Relaxed crystal structures

Mn3Al2Si (C2/m), relaxed in r2SCAN:
{"group": "C2/m", "cell": {"a": 8.109, "b": 3.844, "c": 5.252, "beta": 104.48}, "sites": [["Mn", "2a", 0, 0, 0], ["Mn", "4i", 0.3322, 0, 0.662], ["Al", "4i", 0.3361, 0, 0.1661], ["Si", "2c", 0, 0, 0.5]]}

Mn3Al2Si (C2/m), no spin, relaxed in r2SCAN:
{"group": "C2/m", "cell": {"a": 6.876, "b": 4.178, "c": 4.93, "beta": 84.61}, "sites": [["Mn", "2a", 0, 0, 0], ["Mn", "4i", 0.3617, 0, 0.6286], ["Al", "4i", 0.3225, 0, 0.1404], ["Si", "2c", 0, 0, 0.5]]}

Fe3Al2Si (P-3m1), relaxed in r2SCAN:
{"group": "P-3m1", "cell": {"a": 3.974, "c": 4.907}, "sites": [["Si", "1a", 0, 0, 0], ["Al", "2d", "1/3", "2/3", 0.3432], ["Fe", "1b", 0, 0, 0.5], ["Fe", "2d", "1/3", "2/3", 0.8474]]}

VMn3Al2 (P-3m1), relaxed in r2SCAN:
{"group": "P-3m1", "cell": {"a": 4.3, "c": 5.274}, "sites": [["V", "1a", 0, 0, 0], ["Al", "2d", "1/3", "2/3", 0.3253], ["Mn", "1b", 0, 0, 0.5], ["Mn", "2d", "1/3", "2/3", 0.8339]]}

YFe3Al2 (P6/mmm), relaxed in r2SCAN:
{"group": "P6/mmm", "cell": {"a": 5.16, "c": 4.087}, "sites": [["Y", "1a", 0, 0, 0], ["Al", "2c", "1/3", "2/3", 0], ["Fe", "3g", 0.5, 0, 0.5]]}

ScFe3Al2 (C2/m), relaxed in r2SCAN:
{"group": "C2/m", "cell": {"a": 7.768, "b": 4.165, "c": 5.262, "beta": 96.99}, "sites": [["Sc", "2a", 0, 0, 0], ["Fe", "2c", 0, 0, 0.5], ["Fe", "4i", 0.36, 0, 0.2228], ["Al", "4i", 0.3168, 0, 0.6942]]}

Fe3GaAl2 (C2/m), relaxed in r2SCAN:
{"group": "C2/m", "cell": {"a": 8.35, "b": 3.693, "c": 5.264, "beta": 109.08}, "sites": [["Ga", "2a", 0, 0, 0], ["Fe", "2c", 0, 0, 0.5], ["Fe", "4i", 0.3334, 0, 0.1683], ["Al", "4i", 0.3345, 0, 0.6678]]}

Mn3Al2C (P4132), relaxed in r2SCAN:
{"group": "P4_132", "cell": {"a": 6.549}, "sites": [["Mn", "12d", 0.125, 0.2029, 0.4529], ["Al", "8c", 0.0614, 0.0614, 0.0614], ["C", "4a", 0.375, 0.375, 0.375]]}

Mn3Al2C (P4132), relaxed in PBEsol:
{"group": "P4_132", "cell": {"a": 6.368}, "sites": [["Mn", "12d", 0.125, 0.1991, 0.4491], ["Al", "8c", 0.0581, 0.0581, 0.0581], ["C", "4a", 0.375, 0.375, 0.375]]}

Cr3Al2C (P4132), relaxed in r2SCAN:
{"group": "P4_132", "cell": {"a": 6.626}, "sites": [["Cr", "12d", 0.125, 0.2042, 0.4542], ["Al", "8c", 0.0641, 0.0641, 0.0641], ["C", "4a", 0.375, 0.375, 0.375]]}

VCr3Al2 (P-3m1), relaxed in r2SCAN:
{"group": "P-3m1", "cell": {"a": 4.284, "c": 5.274}, "sites": [["V", "1a", 0, 0, 0], ["Al", "2d", "1/3", "2/3", 0.3234], ["Cr", "1b", 0, 0, 0.5], ["Cr", "2d", "1/3", "2/3", 0.8345]]}

Cr3MnAl2 (P4mm), relaxed in PBEsol:
{"group": "P4mm", "cell": {"a": 2.879, "c": 8.639}, "sites": [["Al", "1a", 0, 0, 0], ["Cr", "1b", 0.5, 0.5, 0.1858], ["Cr", "1a", 0, 0, 0.3163], ["Al", "1b", 0.5, 0.5, 0.5024], ["Cr", "1a", 0, 0, 0.6854], ["Mn", "1b", 0.5, 0.5, 0.8227]]}

YCo3Al2 (P6/mmm), relaxed in PBEsol:
{"group": "P6/mmm", "cell": {"a": 5.155, "c": 3.725}, "sites": [["Y", "1a", 0, 0, 0], ["Al", "2c", "1/3", "2/3", 0], ["Co", "3g", 0.5, 0, 0.5]]}

VCr3Al2 (P4mm), relaxed in r2SCAN:
{"group": "P4mm", "cell": {"a": 3.047, "c": 8.826}, "sites": [["Al", "1a", 0, 0, 0], ["Cr", "1b", 0.5, 0.5, 0.1805], ["Cr", "1a", 0, 0, 0.3255], ["Al", "1b", 0.5, 0.5, 0.5067], ["Cr", "1a", 0, 0, 0.6802], ["V", "1b", 0.5, 0.5, 0.8204]]}
